Relaxed surfaces of AgAuMgSiTe4 (I-4)

Miller indices refer to the conventional cell with roughly a = 6.3 Å, c = 12.2 Å. A slab's termination, or an adsorbate's site, needn't be the most stable one. Unless it was free, the lattice is the bulk crystal's, which may come from another functional.

A (101) slab (3 Ag, 3 Au, 3 Mg, 3 Si and 12 Te atoms), relaxed in r2SCAN+rVV10 with the first 11 atoms held:
24
Lattice="6.3122 0 0 -3.1561 6.8721 0 0 0 30.412" pbc="T T F"
Mg 0 1.262 11.405
Te 1.444 6.033 11.998
Ag 3.156 3.973 12.807
Te 1.491 1.892 13.658
Au 0 6.684 14.209
Te -1.444 4.504 14.956
Si 0 2.524 15.611
Te 4.821 0.565 16.224
Mg 3.156 5.235 17.012
Te 1.444 3.134 17.605
Ag 3.156 1.074 18.414
Te 0.945 4.811 7.729
Ag 3.017 6.376 8.343
Au 2.882 3.595 8.993
Te 1.903 0.807 9.372
Si -0.008 5.539 9.982
Te -1.449 3.539 10.669
Te -1.615 5.778 19.252
Au 0.407 3.771 20.157
Te 4.971 1.711 20.376
Si 3.239 6.597 21.2
Mg 2.511 2.337 21.533
Te 1.672 4.891 22.161
Te 1.429 0.43 23.112

A (110) slab (6 Ag, 6 Au, 6 Mg, 6 Si and 24 Te atoms), relaxed in r2SCAN+rVV10 with the first 24 atoms held:
48
Lattice="8.9268 0 0 0 12.209 0 0 0 27.7902" pbc="T T F"
Te 0.033 4.647 11.507
Te 4.497 10.751 11.507
Au 2.232 3.052 11.663
Mg 6.695 3.052 11.663
Mg 2.232 9.157 11.663
Au 6.695 9.157 11.663
Te 4.43 4.647 11.82
Te 8.893 10.751 11.82
Si 0 0 13.895
Ag 4.463 0 13.895
Te 2.075 1.458 13.862
Te 6.851 1.458 13.928
Ag 0 6.105 13.895
Si 4.463 6.105 13.895
Te 2.388 7.562 13.928
Te 6.539 7.562 13.862
Te 4.497 4.647 15.971
Te 0.033 10.751 15.971
Mg 2.232 3.052 16.127
Au 6.695 3.052 16.127
Au 2.232 9.157 16.127
Mg 6.695 9.157 16.127
Te 8.893 4.647 16.283
Te 4.43 10.751 16.283
Te 4.765 10.907 7.376
Te 8.922 4.636 7.462
Au 3.291 9.032 8.306
Mg 2.105 4.187 9.137
Te 7.146 8.084 9.087
Te 6.444 1.769 9.221
Te 2.418 1.422 9.331
Si 4.595 0.045 9.442
Si 8.735 6.178 9.362
Te 2.244 7.126 9.68
Ag 8.77 0.603 9.996
Ag 5.174 6.913 10.447
Ag 8.216 0.809 17.343
Ag 4.62 6.707 17.794
Te 2.219 1.021 18.111
Si 8.795 6.15 18.348
Si 4.655 0.074 18.428
Te 2.045 7.527 18.459
Te 6.947 7.874 18.569
Te 6.244 1.979 18.703
Mg 2.359 10.291 18.653
Au 1.172 2.927 19.484
Te 4.468 10.741 20.329
Te 8.626 4.803 20.414

A (101) slab (6 Ag, 6 Au, 6 Mg, 6 Si and 24 Te atoms), relaxed in r2SCAN+rVV10 with the first 26 atoms held:
48
Lattice="6.3122 0 0 0 13.7442 0 0 0 31.2214" pbc="T T F"
Mg 0 1.262 11.405
Mg 3.156 8.134 11.405
Te 1.444 6.033 11.998
Te 4.6 12.905 11.998
Ag 3.156 3.973 12.807
Ag 0 10.845 12.807
Te 1.491 1.892 13.658
Te 4.647 8.764 13.658
Au 0 6.684 14.209
Au 3.156 13.557 14.209
Te 4.868 4.504 14.956
Te 1.712 11.376 14.956
Si 0 2.524 15.611
Si 3.156 9.396 15.611
Te 4.821 0.565 16.224
Te 1.665 7.438 16.224
Mg 3.156 5.235 17.012
Mg 0 12.107 17.012
Te 1.444 3.134 17.605
Te 4.6 10.006 17.605
Ag 3.156 1.074 18.414
Ag 0 7.946 18.414
Te 4.647 5.865 19.266
Te 1.491 12.737 19.266
Au 0 3.786 19.816
Au 3.156 10.658 19.816
Te 1.079 5.005 7.796
Te 4.097 11.535 7.871
Ag 0.012 12.758 8.631
Au 2.967 3.88 9.089
Au 5.807 9.938 9.217
Te 4.734 7.446 9.262
Te 1.879 0.739 9.389
Si 6.308 5.586 9.926
Si 3.066 12.351 10.01
Te 4.924 3.55 10.726
Te 1.647 10.337 10.705
Te 4.757 1.65 20.595
Te 1.632 8.517 20.631
Mg 5.056 8.694 20.773
Mg 2.005 2.156 20.975
Si 3.033 6.437 21.238
Si 6.162 13.339 21.175
Te 1.465 4.659 22.012
Te 5.142 11.21 22.062
Ag 2.691 12.221 22.142
Te 4.463 7.265 23.039
Te 1.195 0.484 23.079

A (102) slab (5 Ag, 5 Au, 5 Mg, 5 Si and 20 Te atoms), relaxed in r2SCAN+rVV10 with the first 8 atoms held:
40
Lattice="6.3122 0 0 0 17.5623 0 0 0 23.4279" pbc="T T F"
Te 4.6 15.235 11.588
Te 4.821 2.192 11.653
Si 0 4.244 11.698
Te 4.868 6.329 11.709
Au 0 8.634 11.698
Ag 0 13.025 11.698
Mg 0 17.415 11.698
Te 4.647 10.781 11.84
Te 4.582 2.073 6.524
Te 5.069 10.31 7.539
Te 4.405 15.295 7.548
Te 5.107 6.677 7.615
Ag 5.946 0.067 7.924
Mg 5.782 3.982 8.026
Au 5.208 12.846 8.097
Au 4.182 2.036 9.106
Si 5.984 8.517 9.089
Mg 3.249 11.275 9.432
Te 1.45 13.323 9.364
Ag 3.129 6.102 9.479
Te 1.834 0.017 9.599
Si 2.949 15.34 9.556
Te 2.033 8.69 9.74
Te 1.589 3.902 9.781
Ag 3.046 2.243 13.83
Te 1.885 12.959 13.796
Te 1.155 4.2 13.933
Te 1.599 8.566 13.888
Si 3.055 10.669 13.862
Mg 3.272 6.108 14.08
Au 3.81 15.125 14.149
Te 1.305 17 14.107
Mg 5.677 12.88 14.958
Si 5.377 16.825 15.158
Ag 5.65 8.18 15.435
Au 5.063 3.752 15.522
Te 4.395 10.644 15.952
Te 4.298 1.281 16.107
Te 4.379 6.09 16.533
Te 4.803 14.91 16.678

A (121) slab (4 Ag, 4 Au, 4 Mg, 4 Si and 16 Te atoms), relaxed in r2SCAN+rVV10 with the first 13 atoms held:
32
Lattice="7.5622 0 0 0.341 11.6944 0 0 0 26.0889" pbc="T T F"
Te 2.402 2.444 10.984
Si 7.562 1.704 11.326
Te 1.438 6.716 11.839
Au 6.416 5.886 12.013
Te 7.855 11.067 12.324
Ag 5.269 10.068 12.701
Te 6.405 3.316 12.905
Mg 3.781 2.555 13.388
Te 5.036 7.478 13.734
Si 2.634 6.737 14.076
Te 3.731 0.055 14.59
Au 1.488 10.919 14.763
Te 2.586 4.406 15.075
Te 7.727 8.36 8.525
Ag 6.771 10.815 9.001
Te 6.475 1.787 9.07
Te 5.403 5.249 9.286
Si 5.898 7.505 10.056
Te 4.262 9.515 10.116
Au 4.263 0.643 10.186
Ag 3.074 5.072 10.531
Mg 1.605 9.246 10.713
Ag 7.331 3.494 15.643
Te 1.327 8.272 15.596
Mg 6.245 7.165 16.341
Au 4.725 4.596 16.549
Te 7.422 0.795 16.649
Si 5.038 0.007 16.853
Mg 2.585 10.82 17.262
Te 5.041 9.365 17.735
Te 6.855 5.035 17.91
Te 3.573 1.433 18.218
